Relaxed structures from a DFT study of As on N's site in GaN (P63mc)

They can include metastable forms and reference structures, such as a clean host or a free molecule. Learned potentials proposed many of the starting structures, and made any amorphous part.

A periodic cell (AsGa150N149, charge +1, net moment 1 μB), relaxed in HSE06:
300
Lattice="15.9242 0 0 -7.9621 13.7908 0 0 0 15.534" pbc="T T T"
Ga 0 1.822 -0.001
Ga 3.181 1.839 0.001
Ga 12.743 1.839 0.001
Ga -1.617 4.53 0.003
Ga 1.617 4.529 0.003
Ga 7.962 4.602 -0.001
Ga -3.176 7.343 0.01
Ga 3.176 7.343 0.01
Ga 6.37 7.35 -0.001
Ga 9.554 7.35 -0.001
Ga -4.827 10.124 0.005
Ga 4.827 10.124 0.005
Ga 7.962 10.116 0.001
Ga -6.378 12.874 0
Ga -3.227 12.939 0.005
Ga 0 12.899 0.009
Ga 3.226 12.938 0.005
Ga 6.378 12.874 0
Ga 0 7.045 0.121
Ga -1.848 10.319 0.145
Ga 1.849 10.319 0.146
N 0 1.831 1.952
N 3.182 1.836 1.952
N 6.367 1.844 1.951
N 9.557 1.844 1.951
N 12.742 1.836 1.952
N -1.596 4.582 1.957
N 1.596 4.581 1.957
N 4.776 4.597 1.95
N 7.962 4.6 1.951
N 11.148 4.597 1.95
N 0 7.298 2.032
N -3.18 7.355 1.961
N 3.18 7.355 1.961
N 6.37 7.356 1.95
N 9.554 7.356 1.95
N -4.782 10.114 1.953
N -1.631 10.145 2.031
N 1.63 10.145 2.031
N 4.782 10.114 1.953
N 7.962 10.114 1.95
N -6.371 12.869 1.951
N -3.19 12.881 1.957
N 0 12.877 1.962
N 3.19 12.881 1.957
N 6.371 12.869 1.951
Ga 1.592 0.917 2.592
Ga 4.775 0.932 2.596
Ga 7.962 0.937 2.59
Ga 11.149 0.932 2.596
Ga 14.332 0.917 2.592
Ga 0 3.666 2.594
Ga 3.191 3.67 2.595
Ga 6.371 3.682 2.589
Ga 9.553 3.682 2.589
Ga 12.733 3.67 2.595
Ga -1.615 6.406 2.631
Ga 1.615 6.406 2.631
Ga 4.783 6.431 2.589
Ga 7.962 6.436 2.59
Ga 11.141 6.431 2.589
Ga -3.214 9.179 2.63
Ga 0 9.183 2.572
Ga 3.214 9.179 2.63
Ga 6.377 9.191 2.593
Ga 9.547 9.191 2.593
Ga -4.782 11.956 2.595
Ga -1.596 11.995 2.638
Ga 1.596 11.995 2.638
Ga 4.781 11.956 2.595
Ga 7.962 11.952 2.592
N 1.593 0.918 4.542
N 4.778 0.923 4.544
N 7.962 0.928 4.54
N 11.146 0.923 4.544
N 14.331 0.918 4.542
N 0 3.672 4.543
N 3.188 3.675 4.544
N 6.37 3.68 4.541
N 9.554 3.68 4.541
N 12.736 3.675 4.543
N 4.782 6.434 4.539
N 7.962 6.437 4.541
N 11.142 6.434 4.539
N 0 9.193 4.529
N 6.372 9.193 4.542
N 9.552 9.193 4.542
N -4.778 11.953 4.542
N 4.778 11.953 4.542
N 7.962 11.951 4.542
N -1.602 6.426 4.567
N 1.602 6.426 4.567
N -3.194 9.19 4.564
N 3.193 9.19 4.564
N -1.593 11.965 4.57
N 1.593 11.965 4.57
Ga 0 1.834 5.18
Ga 3.184 1.838 5.182
Ga 6.369 1.845 5.181
Ga 9.555 1.845 5.181
Ga 12.74 1.838 5.182
Ga -1.594 4.582 5.185
Ga 1.594 4.582 5.185
Ga 4.779 4.596 5.18
Ga 7.962 4.599 5.178
Ga 11.145 4.596 5.18
Ga -3.196 7.347 5.188
Ga 3.196 7.347 5.188
Ga 0 7.351 5.174
Ga 6.372 7.354 5.18
Ga 9.552 7.354 5.18
Ga -4.787 10.117 5.185
Ga -1.592 10.114 5.176
Ga 1.592 10.114 5.176
Ga 4.787 10.117 5.185
Ga 7.962 10.114 5.181
Ga -6.372 12.872 5.18
Ga -3.195 12.88 5.187
Ga 0 12.89 5.192
Ga 3.195 12.88 5.187
Ga 6.372 12.872 5.18
N 0 1.835 7.13
N 3.184 1.838 7.131
N 6.369 1.842 7.132
N 9.555 1.842 7.132
N 12.74 1.838 7.131
N -1.593 4.585 7.13
N 1.593 4.585 7.13
N 4.778 4.597 7.131
N 7.962 4.598 7.13
N 11.146 4.597 7.131
N -3.194 7.35 7.129
N 0 7.351 7.128
N 3.193 7.35 7.129
N 6.37 7.355 7.131
N 9.553 7.355 7.131
N -4.785 10.117 7.13
N -1.595 10.115 7.129
N 1.594 10.115 7.129
N 4.785 10.117 7.13
N 7.962 10.113 7.131
N -6.371 12.871 7.131
N -3.193 12.877 7.131
N 0 12.884 7.132
N 3.193 12.877 7.131
N 6.371 12.871 7.131
Ga -1.602 6.425 7.744
Ga 1.602 6.425 7.744
Ga -3.196 9.19 7.746
Ga 3.196 9.19 7.746
Ga -1.595 11.965 7.746
Ga 1.595 11.965 7.746
Ga 1.592 0.918 7.766
Ga 4.776 0.924 7.768
Ga 7.962 0.929 7.771
Ga 11.147 0.924 7.768
Ga 14.332 0.918 7.766
Ga 0 3.671 7.767
Ga 3.188 3.675 7.767
Ga 6.37 3.68 7.767
Ga 9.554 3.68 7.767
Ga 12.736 3.675 7.767
Ga 4.783 6.433 7.77
Ga 7.962 6.436 7.767
Ga 11.141 6.433 7.77
Ga 0 9.192 7.751
Ga 6.373 9.193 7.768
Ga 9.551 9.193 7.768
Ga -4.781 11.954 7.768
Ga 4.781 11.954 7.768
Ga 7.962 11.952 7.767
N 1.592 0.918 9.718
N 4.777 0.924 9.719
N 7.962 0.925 9.723
N 11.147 0.924 9.719
N 14.332 0.918 9.718
N 0 3.673 9.718
N 3.189 3.674 9.718
N 6.37 3.68 9.72
N 9.554 3.68 9.72
N 12.735 3.674 9.718
N -1.611 6.419 9.69
N 1.611 6.419 9.69
N 4.779 6.435 9.722
N 7.962 6.436 9.72
N 11.145 6.435 9.722
N -3.204 9.185 9.694
N 0 9.192 9.715
N 3.204 9.185 9.694
N 6.373 9.193 9.72
N 9.551 9.193 9.72
N -4.778 11.952 9.72
N -1.595 11.975 9.693
N 1.595 11.975 9.693
N 4.778 11.952 9.72
N 7.962 11.952 9.719
Ga -1.596 4.587 10.348
Ga 1.595 4.587 10.348
Ga 0 7.306 10.269
Ga -3.185 7.352 10.345
Ga 3.185 7.352 10.345
Ga -4.784 10.114 10.349
Ga -1.628 10.136 10.269
Ga 1.628 10.136 10.269
Ga 4.784 10.114 10.349
Ga -3.189 12.879 10.348
Ga 0 12.877 10.345
Ga 3.189 12.879 10.348
Ga 0 1.835 10.353
Ga 3.183 1.838 10.351
Ga 6.369 1.843 10.354
Ga 9.555 1.843 10.354
Ga 12.741 1.838 10.351
Ga 4.778 4.596 10.355
Ga 7.962 4.598 10.354
Ga 11.146 4.596 10.355
Ga 6.371 7.354 10.354
Ga 9.553 7.354 10.354
Ga 7.962 10.114 10.352
Ga -6.371 12.872 10.353
Ga 6.371 12.872 10.353
N 0 7.293 12.205
N -1.637 10.145 12.211
N 1.636 10.145 12.211
N 0 1.832 12.306
N 3.182 1.837 12.303
N 6.37 1.842 12.308
N 9.554 1.842 12.308
N 12.742 1.837 12.303
N -1.594 4.586 12.302
N 1.593 4.586 12.302
N 4.776 4.6 12.309
N 7.962 4.6 12.307
N 11.148 4.6 12.309
N -3.175 7.359 12.309
N 3.175 7.359 12.309
N 6.367 7.354 12.309
N 9.557 7.354 12.309
N -4.779 10.114 12.307
N 4.779 10.114 12.307
N 7.962 10.113 12.306
N -6.371 12.87 12.307
N -3.189 12.878 12.303
N 0 12.87 12.309
N 3.189 12.878 12.303
N 6.371 12.87 12.307
Ga 0 9.187 12.549
Ga 1.593 0.918 12.94
Ga 4.776 0.928 12.935
Ga 7.962 0.925 12.942
Ga 11.148 0.928 12.935
Ga 14.331 0.918 12.94
Ga 0 3.669 12.938
Ga 3.187 3.673 12.936
Ga 6.37 3.683 12.942
Ga 9.554 3.683 12.942
Ga 12.737 3.673 12.936
Ga -1.586 6.422 12.929
Ga 1.586 6.422 12.929
Ga 4.773 6.438 12.942
Ga 7.962 6.436 12.941
Ga 11.151 6.438 12.942
Ga -3.18 9.201 12.919
Ga 3.18 9.201 12.919
Ga 6.372 9.192 12.934
Ga 9.552 9.192 12.934
Ga -4.779 11.955 12.937
Ga -1.599 11.958 12.925
Ga 1.599 11.958 12.925
Ga 4.779 11.955 12.937
Ga 7.962 11.951 12.94
As 0 9.172 14.838
N 1.594 0.914 14.895
N 7.962 0.934 14.897
N 14.33 0.914 14.895
N 4.772 0.951 14.889
N 11.152 0.951 14.889
N 0 3.657 14.897
N 3.204 3.658 14.889
N 6.372 3.688 14.895
N 9.552 3.688 14.895
N 12.72 3.658 14.889
N -1.627 6.353 14.895
N 1.627 6.352 14.895
N 4.772 6.442 14.899
N 7.962 6.439 14.895
N 11.153 6.442 14.899
N -3.206 9.201 14.894
N 3.206 9.201 14.894
N 6.38 9.189 14.89
N 9.544 9.189 14.89
N 7.962 11.949 14.895
N -4.781 11.957 14.898
N -1.632 12.037 14.893
N 1.632 12.036 14.893
N 4.78 11.957 14.898
Ga 6.37 1.855 15.532
Ga 9.554 1.855 15.532
Ga 4.779 4.598 15.531
Ga 11.145 4.598 15.531

A periodic cell (AsGa150N149), relaxed in HSE06:
300
Lattice="15.9242 0 0 -7.9621 13.7908 0 0 0 15.534" pbc="T T T"
Ga -0.001 1.828 0
Ga 3.182 1.838 0.001
Ga 12.741 1.838 0.001
Ga -1.62 4.538 0.003
Ga 1.619 4.538 0.003
Ga 7.962 4.597 -0.001
Ga -3.182 7.357 0.002
Ga 3.181 7.357 0.002
Ga -4.842 10.12 0.003
Ga 4.841 10.12 0.003
Ga 7.962 10.116 0.001
Ga -6.379 12.877 0
Ga -3.223 12.924 0.003
Ga -0.001 12.868 0.002
Ga 3.222 12.924 0.003
Ga 6.378 12.877 0
Ga -0.001 7.075 0.103
Ga -1.836 10.254 0.103
Ga 1.835 10.254 0.103
N -0.001 1.835 1.954
N 3.182 1.838 1.955
N 6.368 1.84 1.952
N 9.555 1.84 1.952
N 12.741 1.838 1.955
N -1.598 4.582 1.958
N 1.597 4.582 1.958
N 4.777 4.595 1.952
N 7.962 4.597 1.953
N 11.146 4.595 1.952
N -0.001 7.297 2.029
N -3.184 7.356 1.96
N 3.183 7.356 1.96
N 6.371 7.356 1.952
N 9.552 7.356 1.952
N -4.793 10.116 1.958
N -1.643 10.142 2.029
N 1.642 10.142 2.029
N 4.792 10.116 1.958
N 7.962 10.116 1.955
N -6.374 12.874 1.954
N -3.196 12.883 1.958
N -0.001 12.871 1.96
N 3.194 12.883 1.958
N 6.373 12.874 1.954
Ga -0.001 9.194 2.548
Ga 1.591 0.919 2.592
Ga 4.774 0.928 2.594
Ga 7.962 0.925 2.585
Ga 11.149 0.928 2.594
Ga 14.332 0.919 2.592
Ga -0.001 3.671 2.592
Ga 3.19 3.671 2.594
Ga 6.37 3.678 2.588
Ga 9.553 3.678 2.588
Ga 12.733 3.671 2.594
Ga -1.614 6.414 2.622
Ga 1.613 6.414 2.622
Ga 4.781 6.433 2.585
Ga 7.962 6.434 2.588
Ga 11.142 6.433 2.585
Ga -3.215 9.187 2.622
Ga 3.214 9.187 2.622
Ga 6.378 9.192 2.594
Ga 9.545 9.192 2.594
Ga -4.784 11.956 2.592
Ga -1.602 11.981 2.622
Ga 1.601 11.981 2.622
Ga 4.782 11.955 2.592
Ga 7.962 11.953 2.592
N 1.592 0.92 4.544
N 4.776 0.924 4.545
N 7.962 0.927 4.539
N 11.147 0.924 4.545
N 14.331 0.92 4.544
N -0.001 3.674 4.544
N 3.188 3.675 4.545
N 6.37 3.678 4.541
N 9.553 3.678 4.541
N 12.735 3.675 4.545
N 4.783 6.432 4.539
N 7.962 6.435 4.542
N 11.14 6.432 4.539
N -0.001 9.194 4.521
N 6.373 9.192 4.545
N 9.55 9.192 4.545
N -4.781 11.954 4.544
N 4.78 11.954 4.543
N 7.962 11.952 4.544
N -1.604 6.427 4.564
N 1.603 6.427 4.564
N -3.198 9.189 4.564
N 3.197 9.189 4.564
N -1.595 11.966 4.564
N 1.594 11.966 4.564
Ga -0.001 1.837 5.18
Ga 3.184 1.839 5.182
Ga 6.37 1.842 5.179
Ga 9.553 1.842 5.179
Ga 12.739 1.839 5.181
Ga -1.595 4.587 5.183
Ga 1.594 4.587 5.183
Ga 4.78 4.596 5.179
Ga 7.962 4.597 5.178
Ga 11.144 4.596 5.179
Ga -3.197 7.349 5.184
Ga 3.196 7.349 5.184
Ga -0.001 7.356 5.165
Ga 6.371 7.353 5.179
Ga 9.552 7.353 5.179
Ga -4.788 10.117 5.183
Ga -1.592 10.113 5.165
Ga 1.591 10.113 5.165
Ga 4.787 10.117 5.183
Ga 7.962 10.114 5.181
Ga -6.372 12.873 5.18
Ga -3.194 12.878 5.183
Ga -0.001 12.885 5.184
Ga 3.192 12.878 5.183
Ga 6.371 12.873 5.18
N -0.001 1.837 7.131
N 3.184 1.839 7.132
N 6.369 1.84 7.132
N 9.554 1.84 7.132
N 12.739 1.839 7.132
N -1.594 4.587 7.13
N 1.593 4.587 7.13
N 4.778 4.596 7.132
N 7.962 4.597 7.131
N 11.145 4.596 7.132
N -3.195 7.35 7.127
N 3.193 7.35 7.127
N -0.001 7.352 7.122
N 6.37 7.354 7.132
N 9.553 7.354 7.132
N -4.787 10.118 7.13
N -1.596 10.115 7.122
N 1.595 10.115 7.122
N 4.786 10.118 7.13
N 7.962 10.114 7.132
N -6.372 12.873 7.131
N -3.194 12.877 7.13
N -0.001 12.882 7.127
N 3.193 12.877 7.13
N 6.371 12.873 7.131
Ga -1.601 6.429 7.744
Ga 1.6 6.429 7.744
Ga -3.195 9.191 7.744
Ga -0.001 9.194 7.747
Ga 3.194 9.191 7.744
Ga -1.595 11.962 7.745
Ga 1.594 11.962 7.744
Ga 1.591 0.919 7.767
Ga 4.776 0.923 7.768
Ga 7.962 0.925 7.771
Ga 11.147 0.923 7.768
Ga 14.332 0.919 7.767
Ga -0.001 3.674 7.767
Ga 3.187 3.676 7.768
Ga 6.37 3.678 7.768
Ga 9.553 3.678 7.768
Ga 12.736 3.676 7.768
Ga 4.781 6.433 7.771
Ga 7.962 6.435 7.768
Ga 11.142 6.433 7.771
Ga 6.372 9.193 7.768
Ga 9.551 9.193 7.768
Ga -4.781 11.954 7.767
Ga 4.78 11.954 7.767
Ga 7.961 11.953 7.767
N 1.591 0.919 9.719
N 4.777 0.924 9.719
N 7.962 0.922 9.723
N 11.147 0.924 9.719
N 14.332 0.919 9.719
N -0.001 3.676 9.718
N 3.188 3.675 9.719
N 6.37 3.678 9.721
N 9.553 3.678 9.721
N 12.735 3.675 9.719
N -1.61 6.423 9.69
N 1.609 6.423 9.69
N 4.779 6.434 9.723
N 7.962 6.435 9.721
N 11.144 6.434 9.723
N -3.205 9.186 9.69
N -0.001 9.194 9.706
N 3.204 9.186 9.69
N 6.373 9.192 9.719
N 9.55 9.192 9.719
N -4.779 11.953 9.718
N -1.596 11.974 9.69
N 1.595 11.974 9.69
N 4.778 11.953 9.718
N 7.962 11.953 9.719
Ga -0.001 7.316 10.278
Ga -3.185 7.355 10.349
Ga 3.184 7.355 10.349
Ga -1.627 10.133 10.278
Ga 1.626 10.133 10.278
Ga -0.001 12.871 10.349
Ga -0.001 1.838 10.355
Ga 3.184 1.838 10.354
Ga 6.369 1.84 10.357
Ga 9.554 1.84 10.357
Ga 12.74 1.838 10.354
Ga -1.596 4.592 10.351
Ga 1.595 4.592 10.351
Ga 4.778 4.597 10.357
Ga 7.962 4.597 10.356
Ga 11.145 4.597 10.357
Ga 6.37 7.354 10.357
Ga 9.553 7.354 10.357
Ga -4.783 10.113 10.351
Ga 4.782 10.113 10.351
Ga 7.961 10.114 10.354
Ga -6.371 12.872 10.355
Ga -3.188 12.876 10.351
Ga 3.187 12.876 10.351
Ga 6.37 12.872 10.355
N -0.001 7.298 12.208
N -1.642 10.142 12.208
N 1.641 10.142 12.208
N -0.001 1.836 12.307
N 3.182 1.838 12.304
N 6.37 1.839 12.31
N 9.553 1.839 12.31
N 12.741 1.838 12.304
N -1.595 4.589 12.303
N 1.594 4.589 12.303
N 4.777 4.598 12.31
N 7.962 4.597 12.308
N 11.146 4.598 12.31
N -3.179 7.359 12.309
N 3.177 7.359 12.309
N 6.368 7.354 12.31
N 9.555 7.354 12.31
N -4.786 10.116 12.303
N 4.784 10.116 12.303
N 7.962 10.116 12.304
N -6.372 12.873 12.307
N -3.191 12.877 12.303
N -0.001 12.864 12.309
N 3.19 12.877 12.303
N 6.371 12.873 12.307
Ga -0.001 9.194 12.6
Ga 1.592 0.92 12.942
Ga 4.775 0.923 12.939
Ga 7.962 0.915 12.946
Ga 11.148 0.923 12.939
Ga 14.331 0.92 12.942
Ga -0.001 3.674 12.941
Ga 3.186 3.674 12.939
Ga 6.37 3.678 12.945
Ga 9.553 3.678 12.945
Ga 12.737 3.674 12.939
Ga -1.585 6.43 12.937
Ga 1.584 6.43 12.937
Ga 4.773 6.438 12.946
Ga 7.962 6.435 12.945
Ga 11.15 6.438 12.946
Ga -3.186 9.203 12.937
Ga 3.185 9.203 12.937
Ga 6.373 9.194 12.939
Ga 9.55 9.194 12.939
Ga -1.602 11.948 12.937
Ga 1.6 11.948 12.937
Ga -4.781 11.954 12.941
Ga 4.78 11.954 12.941
Ga 7.962 11.952 12.942
N 1.592 0.919 14.897
N 4.768 0.947 14.891
N 7.962 0.921 14.9
N 11.155 0.947 14.891
N 14.332 0.919 14.897
N -0.001 3.661 14.899
N 3.204 3.656 14.891
N 6.373 3.68 14.897
N 9.551 3.68 14.897
N 12.719 3.656 14.891
N -1.633 6.351 14.896
N 1.632 6.351 14.896
N 4.778 6.435 14.9
N 7.962 6.432 14.897
N 11.145 6.435 14.9
N -3.279 9.201 14.896
As -0.001 9.194 14.867
N 3.278 9.201 14.896
N 6.397 9.188 14.891
N 9.526 9.188 14.891
N -4.792 11.96 14.899
N -1.646 12.029 14.896
N 1.645 12.029 14.896
N 4.791 11.96 14.899
N 7.962 11.953 14.897
Ga 6.37 1.843 15.531
Ga 9.553 1.843 15.531
Ga 4.781 4.596 15.531
Ga 11.142 4.596 15.531
Ga 6.372 7.352 15.531
Ga 9.551 7.352 15.531

A periodic cell (AsGa150N149, charge +1, net moment 1 μB), relaxed in DD-r2SCAN (18.4% exact exchange):
300
Lattice="15.8551 0 0 -7.9275 13.7309 0 0 0 15.4707" pbc="T T T"
Ga -0.001 1.814 0
Ga 3.166 1.831 0.001
Ga 12.687 1.831 0.001
Ga -1.611 4.51 0.003
Ga 1.61 4.51 0.003
Ga 7.927 4.582 -0.001
Ga -3.163 7.311 0.01
Ga 3.162 7.311 0.01
Ga 6.342 7.318 -0.001
Ga 9.512 7.318 -0.001
Ga -4.807 10.08 0.005
Ga 4.805 10.08 0.005
Ga 7.927 10.071 0.001
Ga -6.351 12.818 0
Ga -0.001 12.844 0.009
Ga 6.35 12.818 0
Ga -3.213 12.883 0.005
Ga 3.212 12.882 0.005
Ga 0 7.016 0.12
Ga -1.84 10.274 0.145
Ga 1.839 10.274 0.146
N -0.001 1.823 1.943
N 3.168 1.828 1.944
N 6.339 1.836 1.942
N 9.514 1.836 1.942
N 12.686 1.828 1.944
N -1.59 4.562 1.948
N 1.588 4.562 1.948
N 4.754 4.577 1.942
N 7.927 4.58 1.943
N 11.099 4.577 1.942
N 6.341 7.324 1.942
N 9.512 7.324 1.942
N -4.762 10.07 1.945
N 4.76 10.07 1.945
N 7.927 10.07 1.942
N -6.344 12.813 1.943
N -3.177 12.825 1.949
N 3.175 12.825 1.949
N 6.343 12.813 1.943
N -3.167 7.323 1.953
N -0.001 7.267 2.024
N 3.165 7.323 1.953
N -1.624 10.1 2.023
N 1.622 10.1 2.023
N -0.001 12.821 1.953
Ga 1.584 0.913 2.582
Ga 4.754 0.928 2.586
Ga 7.927 0.932 2.58
Ga 11.1 0.928 2.586
Ga 14.269 0.913 2.582
Ga -0.001 3.65 2.583
Ga 3.177 3.654 2.585
Ga 6.342 3.666 2.579
Ga 9.511 3.666 2.579
Ga 12.677 3.654 2.585
Ga -1.608 6.379 2.62
Ga 1.607 6.379 2.62
Ga 4.762 6.403 2.579
Ga 7.927 6.408 2.579
Ga 11.092 6.404 2.578
Ga -3.201 9.139 2.62
Ga -0.001 9.143 2.565
Ga 3.199 9.139 2.62
Ga 6.349 9.151 2.583
Ga 9.505 9.151 2.583
Ga -4.761 11.904 2.584
Ga -1.59 11.943 2.628
Ga 1.588 11.943 2.628
Ga 4.76 11.904 2.584
Ga 7.927 11.9 2.581
N 1.586 0.914 4.524
N 4.756 0.919 4.525
N 7.927 0.924 4.521
N 11.097 0.919 4.525
N 14.268 0.914 4.524
N -0.001 3.656 4.524
N 3.174 3.659 4.525
N 6.342 3.664 4.522
N 9.512 3.664 4.522
N 12.68 3.659 4.525
N -1.596 6.398 4.549
N 1.594 6.398 4.549
N 4.761 6.406 4.52
N 7.927 6.409 4.522
N 11.093 6.406 4.52
N -3.18 9.15 4.546
N 3.179 9.15 4.546
N -0.001 9.153 4.512
N 6.343 9.153 4.523
N 9.51 9.153 4.523
N -4.758 11.901 4.524
N 4.757 11.901 4.524
N 7.927 11.899 4.523
N -1.587 11.913 4.551
N 1.585 11.913 4.551
Ga -0.001 1.826 5.159
Ga 3.169 1.83 5.161
Ga 6.341 1.837 5.16
Ga 9.513 1.837 5.16
Ga 12.684 1.83 5.161
Ga -1.588 4.562 5.164
Ga 1.586 4.562 5.164
Ga 4.758 4.576 5.159
Ga 7.927 4.579 5.158
Ga 11.096 4.576 5.159
Ga -3.183 7.315 5.167
Ga -0.001 7.319 5.154
Ga 3.182 7.315 5.167
Ga 6.344 7.322 5.159
Ga 9.51 7.322 5.159
Ga -4.767 10.073 5.164
Ga -1.586 10.07 5.156
Ga 1.585 10.07 5.156
Ga 4.766 10.073 5.164
Ga 7.927 10.07 5.16
Ga -6.345 12.816 5.159
Ga -3.182 12.824 5.166
Ga -0.001 12.834 5.171
Ga 3.181 12.824 5.166
Ga 6.344 12.816 5.159
N -0.001 1.827 7.101
N 3.169 1.83 7.102
N 6.341 1.833 7.103
N 9.513 1.833 7.103
N 12.684 1.83 7.102
N -1.587 4.565 7.101
N 1.585 4.565 7.101
N 4.757 4.577 7.102
N 7.927 4.578 7.101
N 11.097 4.577 7.102
N -3.18 7.318 7.1
N -0.001 7.319 7.099
N 3.179 7.318 7.1
N 6.342 7.323 7.102
N 9.512 7.323 7.102
N -4.765 10.073 7.101
N -1.588 10.071 7.1
N 1.587 10.071 7.1
N 4.764 10.073 7.101
N 7.927 10.069 7.102
N -6.344 12.815 7.101
N -3.18 12.821 7.102
N -0.001 12.828 7.103
N 3.179 12.821 7.102
N 6.343 12.815 7.101
Ga 1.584 0.914 7.735
Ga 4.755 0.92 7.737
Ga 7.927 0.925 7.74
Ga 11.099 0.92 7.737
Ga 14.269 0.914 7.735
Ga -0.001 3.655 7.736
Ga 3.173 3.659 7.736
Ga 6.342 3.664 7.736
Ga 9.512 3.664 7.736
Ga 12.68 3.659 7.736
Ga -1.596 6.397 7.713
Ga 1.594 6.397 7.713
Ga 4.761 6.405 7.739
Ga 7.927 6.408 7.736
Ga 11.093 6.405 7.739
Ga -3.183 9.15 7.715
Ga 3.182 9.15 7.715
Ga -0.001 9.152 7.72
Ga 6.345 9.153 7.737
Ga 9.509 9.153 7.737
Ga -4.761 11.902 7.737
Ga -1.589 11.913 7.715
Ga 1.587 11.913 7.715
Ga 4.76 11.902 7.737
Ga 7.927 11.9 7.735
N 1.585 0.914 9.678
N 4.756 0.92 9.679
N 7.927 0.921 9.683
N 11.098 0.92 9.679
N 14.269 0.914 9.678
N -0.001 3.657 9.678
N 3.174 3.658 9.679
N 6.342 3.664 9.68
N 9.512 3.664 9.68
N 12.679 3.658 9.679
N -1.605 6.391 9.651
N 1.603 6.391 9.651
N 4.758 6.407 9.683
N 7.927 6.408 9.68
N 11.096 6.407 9.683
N -3.191 9.145 9.654
N 3.189 9.145 9.654
N -0.001 9.152 9.676
N 6.344 9.153 9.681
N 9.509 9.153 9.681
N -4.758 11.9 9.68
N -1.589 11.923 9.654
N 1.587 11.923 9.654
N 4.757 11.9 9.68
N 7.927 11.9 9.679
Ga -0.001 7.275 10.228
Ga -1.621 10.092 10.228
Ga 1.62 10.092 10.228
Ga -0.001 1.827 10.311
Ga 3.169 1.83 10.309
Ga 6.341 1.835 10.313
Ga 9.513 1.835 10.313
Ga 12.685 1.83 10.309
Ga -1.589 4.567 10.306
Ga 1.588 4.567 10.306
Ga 4.757 4.576 10.313
Ga 7.927 4.578 10.312
Ga 11.097 4.576 10.313
Ga -3.172 7.32 10.304
Ga 3.171 7.32 10.304
Ga 6.343 7.322 10.313
Ga 9.511 7.322 10.313
Ga -4.764 10.07 10.307
Ga 4.762 10.07 10.307
Ga 7.927 10.07 10.31
Ga -6.344 12.816 10.311
Ga -3.176 12.824 10.306
Ga -0.001 12.821 10.304
Ga 3.175 12.824 10.306
Ga 6.343 12.816 10.311
N -0.001 7.262 12.155
N -1.63 10.101 12.162
N 1.629 10.101 12.162
N -0.001 1.824 12.256
N 3.168 1.829 12.253
N 6.342 1.835 12.258
N 9.512 1.835 12.258
N 12.686 1.829 12.253
N -1.587 4.566 12.251
N 1.586 4.566 12.251
N 4.755 4.58 12.258
N 7.927 4.58 12.256
N 11.099 4.58 12.258
N -3.162 7.327 12.259
N 3.161 7.327 12.259
N 6.339 7.322 12.259
N 9.515 7.323 12.259
N -4.759 10.07 12.257
N 4.758 10.07 12.257
N 7.927 10.069 12.256
N -6.344 12.814 12.257
N -3.176 12.822 12.253
N -0.001 12.814 12.259
N 3.175 12.822 12.253
N 6.342 12.814 12.257
Ga -0.001 9.147 12.501
Ga 1.585 0.914 12.887
Ga 4.754 0.924 12.883
Ga 7.927 0.921 12.889
Ga 11.099 0.924 12.883
Ga 14.269 0.914 12.887
Ga -0.001 3.653 12.886
Ga 3.173 3.657 12.884
Ga 6.342 3.667 12.889
Ga 9.512 3.667 12.889
Ga 12.681 3.657 12.884
Ga -1.58 6.394 12.877
Ga 1.578 6.394 12.877
Ga 4.752 6.41 12.89
Ga 7.927 6.408 12.889
Ga 11.102 6.41 12.89
Ga -3.168 9.161 12.867
Ga 3.166 9.161 12.867
Ga 6.344 9.152 12.881
Ga 9.51 9.152 12.881
Ga -4.759 11.903 12.885
Ga -1.593 11.906 12.873
Ga 1.592 11.906 12.873
Ga 4.758 11.903 12.885
Ga 7.927 11.899 12.887
N 1.587 0.91 14.834
N 4.751 0.947 14.828
N 7.927 0.931 14.836
N 11.103 0.947 14.828
N 14.267 0.91 14.834
N -0.001 3.641 14.837
N 3.19 3.642 14.828
N 12.664 3.642 14.828
N 6.344 3.672 14.834
N 9.51 3.672 14.834
N -1.62 6.325 14.834
N 1.619 6.325 14.834
N 4.75 6.414 14.838
N 7.927 6.411 14.835
N 11.104 6.414 14.838
As -0.001 9.133 14.779
N 6.351 9.149 14.83
N 9.502 9.149 14.83
N -3.192 9.161 14.834
N 3.191 9.161 14.834
N -4.76 11.905 14.838
N 4.759 11.904 14.838
N 7.927 11.897 14.834
N -1.626 11.985 14.833
N 1.624 11.984 14.833
Ga 6.342 1.847 15.468
Ga 9.512 1.847 15.468
Ga 4.758 4.578 15.468
Ga 11.096 4.578 15.468
